Relaxed crystal structures

W7Ni6 (R-3m), relaxed in r2SCAN:
{"group": "R-3m", "cell": {"a": 4.755, "c": 26.242}, "sites": [["W", "3a", 0, 0, 0], ["W", "6c", 0, 0, 0.1624], ["W", "6c", 0, 0, 0.3478], ["W", "6c", 0, 0, 0.4528], ["Ni", "18h", 0.1648, 0.8352, 0.7449]]}

Ni2Ge (Pnma), relaxed in LDA:
{"group": "Pnma", "cell": {"a": 4.996, "b": 3.751, "c": 7.106}, "sites": [["Ni", "4c", 0.0446, 0.25, 0.2094], ["Ni", "4c", 0.1726, 0.25, 0.5605], ["Ge", "4c", 0.2095, 0.25, 0.8874]]}
